Relaxed crystal structures

Ti3Ta3Ru8Sn2 (Pm-3m), relaxed in r2SCAN+rVV10:
{"group": "Pm-3m", "cell": {"a": 6.245}, "sites": [["Sn", "1a", 0, 0, 0], ["Sn", "1b", 0.5, 0.5, 0.5], ["Ta", "3c", 0, 0.5, 0.5], ["Ti", "3d", 0.5, 0, 0], ["Ru", "8g", 0.2496, 0.2496, 0.2496]]}

Ti5Os8Sn3 (Pm-3m), relaxed in r2SCAN+rVV10:
{"group": "Pm-3m", "cell": {"a": 6.243}, "sites": [["Ti", "1a", 0, 0, 0], ["Ti", "1b", 0.5, 0.5, 0.5], ["Sn", "3c", 0, 0.5, 0.5], ["Ti", "3d", 0.5, 0, 0], ["Os", "8g", 0.2447, 0.2447, 0.2447]]}

Ti5Ru8Sn3 (Pm-3m), relaxed in r2SCAN+rVV10:
{"group": "Pm-3m", "cell": {"a": 6.209}, "sites": [["Ti", "1a", 0, 0, 0], ["Ti", "1b", 0.5, 0.5, 0.5], ["Sn", "3c", 0, 0.5, 0.5], ["Ti", "3d", 0.5, 0, 0], ["Ru", "8g", 0.2445, 0.2445, 0.2445]]}

Hf3Ti3Ru8Sn2 (Pm-3m), relaxed in r2SCAN+rVV10:
{"group": "Pm-3m", "cell": {"a": 6.299}, "sites": [["Sn", "1a", 0, 0, 0], ["Sn", "1b", 0.5, 0.5, 0.5], ["Hf", "3c", 0, 0.5, 0.5], ["Ti", "3d", 0.5, 0, 0], ["Ru", "8g", 0.2475, 0.2475, 0.2475]]}

Hf3Ti3Os8Sn2 (Pm-3m), relaxed in r2SCAN+rVV10:
{"group": "Pm-3m", "cell": {"a": 6.335}, "sites": [["Sn", "1a", 0, 0, 0], ["Sn", "1b", 0.5, 0.5, 0.5], ["Hf", "3c", 0, 0.5, 0.5], ["Ti", "3d", 0.5, 0, 0], ["Os", "8g", 0.2472, 0.2472, 0.2472]]}

Sc3Ta3Ru8Sn2 (Pm-3m), relaxed in r2SCAN+rVV10:
{"group": "Pm-3m", "cell": {"a": 6.32}, "sites": [["Sn", "1a", 0, 0, 0], ["Sn", "1b", 0.5, 0.5, 0.5], ["Sc", "3c", 0, 0.5, 0.5], ["Ta", "3d", 0.5, 0, 0], ["Ru", "8g", 0.2474, 0.2474, 0.2474]]}

Sc3Ta3Os8Sn2 (Pm-3m), relaxed in r2SCAN+rVV10:
{"group": "Pm-3m", "cell": {"a": 6.355}, "sites": [["Sn", "1a", 0, 0, 0], ["Sn", "1b", 0.5, 0.5, 0.5], ["Sc", "3c", 0, 0.5, 0.5], ["Ta", "3d", 0.5, 0, 0], ["Os", "8g", 0.2475, 0.2475, 0.2475]]}

Ta3Ru8Al3Sn2 (Pm-3m), relaxed in r2SCAN+rVV10:
{"group": "Pm-3m", "cell": {"a": 6.188}, "sites": [["Sn", "1a", 0, 0, 0], ["Sn", "1b", 0.5, 0.5, 0.5], ["Al", "3c", 0, 0.5, 0.5], ["Ta", "3d", 0.5, 0, 0], ["Ru", "8g", 0.2516, 0.2516, 0.2516]]}

V3Ru8Al3Sn2 (Pm-3m), relaxed in r2SCAN+rVV10:
{"group": "Pm-3m", "cell": {"a": 6.068}, "sites": [["Sn", "1a", 0, 0, 0], ["Sn", "1b", 0.5, 0.5, 0.5], ["Al", "3c", 0, 0.5, 0.5], ["V", "3d", 0.5, 0, 0], ["Ru", "8g", 0.2496, 0.2496, 0.2496]]}

Sc3Nb3Os8Sn2 (Pm-3m), relaxed in r2SCAN+rVV10:
{"group": "Pm-3m", "cell": {"a": 6.361}, "sites": [["Sn", "1a", 0, 0, 0], ["Sn", "1b", 0.5, 0.5, 0.5], ["Sc", "3c", 0, 0.5, 0.5], ["Nb", "3d", 0.5, 0, 0], ["Os", "8g", 0.248, 0.248, 0.248]]}

Ta3Ru8Al3Sn2 (Pm-3m), relaxed in r2SCAN:
{"group": "Pm-3m", "cell": {"a": 6.204}, "sites": [["Sn", "1a", 0, 0, 0], ["Sn", "1b", 0.5, 0.5, 0.5], ["Al", "3c", 0, 0.5, 0.5], ["Ta", "3d", 0.5, 0, 0], ["Ru", "8g", 0.2516, 0.2516, 0.2516]]}

Ta3Ru8Al3Sn2 (P4/mmm), relaxed in r2SCAN+rVV10:
{"group": "P4/mmm", "cell": {"a": 6.181, "c": 6.188}, "sites": [["Sn", "1a", 0, 0, 0], ["Sn", "1c", 0.5, 0.5, 0], ["Al", "2e", 0, 0.5, 0.5], ["Al", "1d", 0.5, 0.5, 0.5], ["Ta", "1b", 0, 0, 0.5], ["Ta", "2f", 0, 0.5, 0], ["Ru", "8r", 0.2515, 0.2515, 0.2578]]}

Ta3Ru8Al3Sn2 (R-3m), relaxed in r2SCAN+rVV10:
{"group": "R-3m", "cell": {"a": 4.372, "c": 43.013}, "sites": [["Al", "3a", 0, 0, 0], ["Ru", "6c", 0, 0, 0.0647], ["Al", "6c", 0, 0, 0.1257], ["Ru", "6c", 0, 0, 0.1872], ["Ta", "6c", 0, 0, 0.2488], ["Ru", "6c", 0, 0, 0.3123], ["Sn", "6c", 0, 0, 0.3748], ["Ru", "6c", 0, 0, 0.4391], ["Ta", "3b", 0, 0, 0.5]]}
